Relaxed point defects in NiZnSb (F-43m)

Each is one defect in a periodic cell, named by the atoms that it adds and removes. Nearby atoms may have rearranged, and its site needn't be the most stable one. Unless it was free, the lattice is the bulk crystal's, which may come from another functional.

One interstitial F atom (FNi27Sb27Zn27), relaxed in PBEsol with the lattice free:
82
Lattice="-8.7943 0.0006 8.7942 -0.0005 8.7943 8.7942 17.5874 17.5877 -17.5887" pbc="T T T"
Zn 16.108 16.114 -16.106
Ni 14.649 17.586 -14.646
Ni 17.581 20.518 -14.646
Zn 13.189 16.114 -13.187
Ni 11.719 11.724 -11.714
Ni 11.765 17.587 -11.714
Ni 14.65 20.518 -11.714
Sb 10.258 13.184 -10.244
Zn 13.19 19.059 -10.242
Zn 16.109 21.978 -10.242
Ni 8.787 11.724 -8.783
Ni 11.734 20.533 -8.768
Ni 14.634 23.434 -8.768
Ni 8.786 17.588 -8.735
Sb 7.323 13.19 -7.317
Zn 10.252 13.19 -7.317
Sb 10.257 16.117 -7.311
Zn 10.26 19.06 -7.312
Zn 13.185 21.983 -7.316
Ni 8.786 14.656 -5.852
Ni 11.718 17.588 -5.852
Ni 11.734 23.433 -5.867
Sb 7.305 10.276 -4.402
Sb 4.391 13.189 -4.384
Zn 7.315 13.195 -4.392
Sb 7.324 16.125 -4.382
Zn 10.252 16.122 -4.385
Sb 10.249 19.05 -4.382
Zn 7.321 19.053 -4.385
Zn 10.259 21.979 -4.393
Ni 2.925 5.862 -2.919
Ni 5.81 8.793 -2.919
Ni 5.856 14.656 -2.92
Ni 8.787 17.587 -2.92
Ni 8.786 23.403 -2.92
Sb 1.456 7.331 -1.457
Zn 1.459 10.259 -1.454
Zn 4.39 13.19 -1.455
Zn 7.322 16.121 -1.454
Sb 7.324 19.05 -1.458
Zn 10.248 24.919 -1.458
Zn 1.466 4.401 -1.447
Sb 4.384 10.264 -1.449
Sb 7.317 13.196 -1.449
Sb 4.396 16.117 -1.45
Ni -0.006 5.862 0.012
Ni 2.925 8.793 0.012
Ni 5.852 11.728 0.015
Ni 2.927 14.653 0.015
Ni 5.856 17.588 0.011
Sb -1.478 1.47 1.484
Zn -1.472 4.396 1.478
Sb 1.457 4.396 1.477
Zn 1.467 7.32 1.473
Sb 1.464 10.264 1.471
Sb 4.39 13.191 1.478
Zn 4.39 16.123 1.477
Sb 7.316 16.116 1.471
Sb 4.39 19.051 1.477
Zn 7.315 19.059 1.472
Ni -0.006 8.793 2.897
Ni 2.927 11.728 2.94
Ni 5.852 14.653 2.94
Ni 5.842 20.532 2.929
Sb -4.398 1.47 4.403
Zn -4.404 4.396 4.41
Sb -1.477 4.39 4.403
Zn -1.469 7.331 4.412
Zn 1.455 10.255 4.412
Sb 1.463 13.197 4.404
Sb 4.383 16.117 4.404
Zn 4.384 19.059 4.402
F 0.001 8.786 5.872
Ni -0.007 11.771 5.875
Sb -4.404 4.396 7.337
Zn -4.409 7.321 7.347
Zn -1.469 10.255 7.338
Sb -7.318 1.483 7.358
Sb -1.491 7.311 7.358
Sb -4.403 7.33 10.271
Zn -4.404 10.258 10.272
Sb -7.316 7.309 13.184
